Relaxed structures from a DFT study of these cases:
- Mo on Cu's site in CuAl2 (I4/mcm)
- Mo on Al's site in CuAl2 (I4/mcm)

They can include metastable forms and reference structures, such as a clean host or a free molecule. Learned potentials proposed many of the starting structures, and made any amorphous part.

A periodic cell (Al128Cu63Mo), relaxed in r2SCAN:
192
Lattice="-12.0028 0 -9.6007 0 12.0028 -9.6007 12.0028 0 -9.6007" pbc="T T T"
Al 0.971 9.951 -26.357
Al -2.051 11.032 -26.357
Al 0.961 8.054 -24.008
Al -0.958 9.951 -23.97
Al -3.949 11.042 -24.008
Al 2.052 11.044 -23.97
Cu 0 6.023 -22.809
Cu -3.005 8.998 -22.797
Cu 3.005 8.998 -22.797
Al 2.05 6.958 -21.605
Al -0.958 8.06 -21.609
Al -5.045 9.953 -21.605
Al 0.962 9.963 -21.593
Al -2.039 11.04 -21.593
Al 3.942 11.045 -21.609
Cu 0 6.032 -20.402
Cu -3.005 8.997 -20.402
Cu 3.005 8.997 -20.402
Al 0.964 2.096 -19.197
Al -0.981 4.003 -19.185
Al 2.032 5.04 -19.194
Al -3.967 5.055 -19.195
Al -2.05 6.958 -19.198
Al 3.957 6.954 -19.201
Al -5.049 8.046 -19.201
Al 6.948 8.036 -19.195
Al 0.958 8.06 -19.194
Al -6.963 9.97 -19.194
Al -0.962 9.963 -19.21
Al 5.045 9.953 -19.198
Al -9.907 11.039 -19.197
Al -3.942 11.045 -19.194
Al 2.039 11.04 -19.21
Al 8 11.022 -19.185
Cu -2.997 3.008 -17.999
Cu 3.008 2.997 -17.999
Cu -6.001 6.001 -17.999
Cu 0 6.023 -17.994
Cu 6.001 6.001 -17.999
Cu -9.006 8.995 -17.999
Cu -3.005 8.998 -18.006
Cu 3.005 8.998 -18.006
Cu 8.995 9.006 -17.999
Cu 0 0 -17.913
Al 2.051 0.971 -16.756
Al -0.971 2.051 -16.756
Al 5.058 2.056 -16.793
Al 0.951 3.945 -16.818
Al -5.041 3.959 -16.801
Al 3.959 5.041 -16.801
Al -2.056 5.058 -16.793
Al -9.947 6.945 -16.793
Al -3.961 6.96 -16.801
Al 2.05 6.954 -16.797
Al 8.043 6.962 -16.801
Al -6.962 8.043 -16.801
Al 5.042 8.042 -16.801
Al -0.961 8.054 -16.795
Al 6.945 9.947 -16.793
Al -5.049 9.953 -16.797
Al 0.958 9.951 -16.833
Al -2.052 11.044 -16.833
Al 3.949 11.042 -16.795
Al -8.058 11.052 -16.818
Cu 0 0 -15.56
Cu -3.012 3.003 -15.592
Cu 3.003 3.012 -15.592
Cu -6.001 6.001 -15.601
Cu 0.002 6.001 -15.601
Cu 6.001 6.001 -15.601
Cu -8.99 9 -15.592
Cu -3.012 9 -15.61
Cu 3.003 8.99 -15.61
Cu 9 8.99 -15.592
Cu -6.001 12.001 -15.601
Al -2.052 0.958 -14.369
Al 3.949 0.961 -14.407
Al -5.049 2.05 -14.405
Al 0.958 2.052 -14.369
Al 6.945 2.056 -14.41
Al -0.961 3.949 -14.407
Al -6.962 3.959 -14.402
Al 5.042 3.961 -14.401
Al -3.961 5.042 -14.401
Al 2.05 5.049 -14.405
Al 8.043 5.041 -14.402
Al -9.947 5.058 -14.41
Al -2.056 6.945 -14.41
Al -8.042 6.96 -14.401
Al 3.959 6.962 -14.402
Al 9.953 6.954 -14.405
Al -5.041 8.043 -14.402
Al 6.96 8.042 -14.401
Al 0.951 8.058 -14.385
Al 5.058 9.947 -14.41
Al -6.954 9.953 -14.405
Al -0.971 9.951 -14.446
Al 2.051 11.032 -14.446
Al -3.945 11.052 -14.385
Cu -5.979 0 -13.208
Cu 0 0 -13.191
Cu 5.979 0 -13.208
Cu -9.006 3.008 -13.203
Cu -3.005 3.005 -13.196
Cu 3.005 3.005 -13.196
Cu 8.995 2.997 -13.203
Cu -6.001 6.001 -13.204
Cu 0 5.979 -13.208
Cu 6.001 6.001 -13.204
Cu -2.997 8.995 -13.203
Cu 3.008 9.006 -13.203
Al -9.907 0.964 -12.006
Al -3.942 0.958 -12.008
Al 2.039 0.962 -11.992
Al 8 0.981 -12.017
Al -6.963 2.032 -12.008
Al -0.962 2.039 -11.992
Al 5.045 2.05 -12.004
Al 11.039 2.096 -12.006
Al 0.958 3.942 -12.008
Al -11.022 4.003 -12.017
Al -5.049 3.957 -12.001
Al 6.948 3.967 -12.007
Al -2.05 5.045 -12.004
Al 3.957 5.049 -12.001
Al 9.97 5.04 -12.008
Al -8.036 5.055 -12.007
Al -3.967 6.948 -12.007
Al 2.032 6.963 -12.008
Al 8.046 6.954 -12.001
Al -6.954 8.046 -12.001
Al -0.981 8 -12.017
Al 5.055 8.036 -12.007
Al 0.964 9.907 -12.006
Al -5.04 9.97 -12.008
Al -2.096 11.039 -12.006
Al 4.003 11.022 -12.017
Cu -5.97 0 -10.801
Cu 0 0 -10.801
Cu 5.97 0 -10.801
Cu -8.966 3.036 -10.801
Cu -3.005 3.005 -10.801
Cu 3.005 3.005 -10.801
Cu 8.966 3.036 -10.801
Cu -6.001 6.001 -10.801
Cu 0 5.97 -10.801
Cu 6.001 6.001 -10.801
Cu -3.036 8.966 -10.801
Cu 3.036 8.966 -10.801
Al -8 0.981 -9.584
Al -2.039 0.962 -9.61
Al 3.942 0.958 -9.594
Al 9.907 0.964 -9.596
Al 0.962 2.039 -9.61
Al 6.963 2.032 -9.593
Al -5.045 2.05 -9.598
Al -0.958 3.942 -9.594
Al -6.948 3.967 -9.595
Al 5.049 3.957 -9.6
Al -3.957 5.049 -9.6
Al 2.05 5.045 -9.598
Al 3.967 6.948 -9.595
Al -2.032 6.963 -9.593
Al 0.981 8 -9.584
Al -0.964 9.907 -9.596
Cu -5.979 0 -8.394
Cu 0 0 -8.411
Cu 5.979 0 -8.394
Cu -3.005 3.005 -8.405
Cu 3.005 3.005 -8.405
Cu 0 5.979 -8.394
Al -3.949 0.961 -7.195
Al 2.052 0.958 -7.232
Al 8.058 0.951 -7.217
Al -0.958 2.052 -7.232
Al 5.049 2.05 -7.197
Al 0.961 3.949 -7.195
Al -5.042 3.961 -7.201
Al -2.05 5.049 -7.197
Al 3.961 5.042 -7.201
Al -0.951 8.058 -7.217
Cu 0 0 -6.042
Cu 6.001 0.002 -6
Cu -3.003 3.012 -6.009
Cu 3.012 3.003 -6.009
Cu -0.002 6.001 -6
Al -2.051 0.971 -4.846
Al 3.945 0.951 -4.784
Al 0.971 2.051 -4.846
Al -0.951 3.945 -4.784
Cu 0 0 -3.688
Mo 0 0 -1.2

A periodic cell (Al127Cu64Mo), relaxed in r2SCAN:
192
Lattice="-12.0028 0 -9.6007 0 12.0028 -9.6007 12.0028 0 -9.6007" pbc="T T T"
Al -2.036 11.054 -26.413
Al 0.961 8.054 -24.014
Al -0.948 9.963 -24.014
Al -3.965 11.041 -24.005
Al 2.054 11.056 -24.006
Cu 0.006 6.017 -22.807
Cu -2.985 9.009 -22.807
Cu 3 9.008 -22.8
Cu -6.025 11.985 -22.8
Al 0.952 3.973 -21.602
Al -2.034 5.054 -21.602
Al -3.948 6.968 -21.602
Al 2.046 6.962 -21.602
Al -0.949 8.053 -21.602
Al -5.029 9.954 -21.602
Al 0.955 9.957 -21.602
Al 6.94 9.961 -21.602
Al -2.04 11.048 -21.602
Al 3.967 11.055 -21.602
Cu 0.006 6.017 -20.396
Cu -2.985 9.009 -20.396
Cu 3 9.008 -20.404
Cu -6.025 11.985 -20.403
Al -10.053 10.952 -19.332
Al 0.942 2.044 -19.2
Al -0.953 3.973 -19.2
Al 2.039 5.037 -19.198
Al -3.947 5.055 -19.195
Al -2.036 6.967 -19.195
Al 3.954 6.957 -19.2
Al -5.029 8.049 -19.2
Al 6.932 8.034 -19.184
Al 0.961 8.054 -19.189
Al -6.958 9.944 -19.2
Al -0.948 9.963 -19.189
Al 5.043 9.968 -19.202
Al -3.965 11.041 -19.198
Al 8.051 11.046 -19.207
Al 2.054 11.056 -19.198
Cu -0.001 0.017 -17.992
Cu -3 3.001 -18.002
Cu 2.992 2.989 -18.004
Cu -6.001 6.002 -18.002
Cu 0.003 6.014 -17.988
Cu 5.991 5.991 -17.999
Cu -8.985 9.001 -17.992
Cu -2.988 9.005 -17.988
Cu 3.007 9.004 -18.007
Cu 9.031 9.006 -18.019
Cu -6.013 11.994 -18.004
Al 2.045 0.95 -16.806
Al -0.953 2.057 -16.786
Al -5.048 3.954 -16.805
Al 0.957 3.973 -16.791
Al 6.955 3.954 -16.798
Al -2.042 5.043 -16.797
Al 3.949 5.045 -16.803
Al -9.95 6.966 -16.812
Al -3.959 6.96 -16.797
Al 2.052 6.966 -16.79
Al 8.044 6.96 -16.805
Al -6.945 8.049 -16.786
Al 5.057 8.049 -16.816
Al -0.933 8.069 -16.787
Al -11.01 9.995 -16.811
Al -5.03 9.96 -16.791
Al 0.993 9.995 -16.791
Al 6.973 9.96 -16.812
Al -8.052 11.047 -16.806
Al 3.951 11.047 -16.797
Al -2.036 11.054 -16.79
Cu 0.002 0.006 -15.595
Cu -3.011 2.99 -15.603
Cu 3.001 3 -15.605
Cu -6.012 5.991 -15.603
Cu 0.004 6.03 -15.583
Cu 6.002 6.002 -15.601
Cu -8.996 9.004 -15.595
Cu -2.972 9.006 -15.583
Cu 3.018 9.001 -15.61
Cu 9.015 9.005 -15.615
Cu 5.99 11.994 -15.598
Al -2.045 0.954 -14.402
Al 3.965 0.964 -14.403
Al -5.061 2.033 -14.401
Al 0.966 2.042 -14.401
Al 6.961 2.044 -14.406
Al -6.969 3.942 -14.401
Al -0.968 3.931 -14.418
Al 5.045 3.961 -14.406
Al -9.964 5.037 -14.405
Al -3.983 5.019 -14.399
Al 2.043 5.05 -14.396
Al 8.056 5.055 -14.408
Al -2.094 6.908 -14.42
Al -8.049 6.957 -14.402
Al 3.976 6.956 -14.405
Al 9.967 6.967 -14.408
Al -5.071 8.034 -14.418
Al 6.974 8.049 -14.403
Al 0.974 8.074 -14.367
Al 5.044 9.944 -14.402
Al -6.96 9.968 -14.401
Al -0.928 9.976 -14.367
Al -3.952 11.046 -14.396
Al 1.95 10.952 -14.271
Cu 0.006 -0.001 -13.199
Cu 6.017 0.007 -13.201
Cu -9.02 2.978 -13.2
Cu -3.013 2.983 -13.199
Cu 3.007 3.017 -13.201
Cu 8.994 3.017 -13.203
Cu -0.022 5.949 -13.209
Cu -6.019 5.989 -13.199
Cu 6.018 5.993 -13.203
Cu -3.053 8.98 -13.209
Cu 3.046 8.957 -13.2
Al -3.977 0.941 -12.001
Al 2.053 0.967 -12.001
Al 8.071 0.956 -12.001
Al -6.981 2.021 -12.001
Al -0.962 2.038 -12.001
Al 5.051 2.05 -12.001
Al 11.033 2.079 -12.001
Al -5.069 3.933 -12.001
Al 0.959 3.94 -12.001
Al 6.961 3.96 -12.001
Al -8.061 5.025 -12.001
Al -2.063 5.026 -12.001
Al 3.956 5.07 -12.001
Al -3.976 6.939 -12.001
Al 2.003 6.982 -12.001
Al -1.104 7.898 -12.001
Al -6.965 8.04 -12.001
Al 5.08 8.033 -12.001
Mo 0.699 9.701 -12.001
Al -2.02 11.005 -12.001
Al 3.907 11.005 -12.001
Cu 0.006 -0.001 -10.803
Cu 6.017 0.007 -10.8
Cu -9.02 2.978 -10.802
Cu -3.013 2.983 -10.803
Cu 3.007 3.017 -10.8
Cu 8.994 3.017 -10.799
Cu -0.022 5.949 -10.793
Cu -6.019 5.989 -10.803
Cu 6.018 5.993 -10.799
Cu -3.053 8.98 -10.793
Cu 3.046 8.957 -10.802
Al -8.113 0.889 -9.607
Al -2.045 0.954 -9.6
Al 3.965 0.964 -9.599
Al 9.957 0.975 -9.596
Al -5.061 2.033 -9.601
Al 0.966 2.042 -9.601
Al 6.961 2.044 -9.596
Al -6.969 3.942 -9.601
Al -0.968 3.931 -9.584
Al 5.045 3.961 -9.596
Al -3.983 5.019 -9.603
Al 2.043 5.05 -9.606
Al -2.094 6.908 -9.582
Al 3.976 6.956 -9.596
Al 0.974 8.074 -9.635
Al -0.928 9.976 -9.635
Cu 0.002 0.006 -8.406
Cu 6.001 0.001 -8.397
Cu -3.011 2.99 -8.399
Cu 3.001 3 -8.397
Cu 0.004 6.03 -8.418
Al -3.957 0.949 -7.202
Al 2.045 0.95 -7.196
Al 8.045 0.949 -7.199
Al -6.965 2.037 -7.215
Al 5.038 2.037 -7.186
Al -0.953 2.057 -7.216
Al 0.957 3.973 -7.211
Al -2.042 5.043 -7.205
Al 3.949 5.045 -7.199
Al -0.933 8.069 -7.215
Cu -6.002 0.001 -6.004
Cu -0.001 0.017 -6.009
Cu -3 3.001 -6
Cu 2.992 2.989 -5.998
Cu 0.003 6.014 -6.014
Al 3.889 0.889 -4.794
Al -2.046 0.975 -4.805
Al 0.942 2.044 -4.802
Al -0.953 3.973 -4.802
Cu -0.045 0.045 -3.6
Al 2.003 0.907 -2.4
Cu -0.045 0.045 -1.201
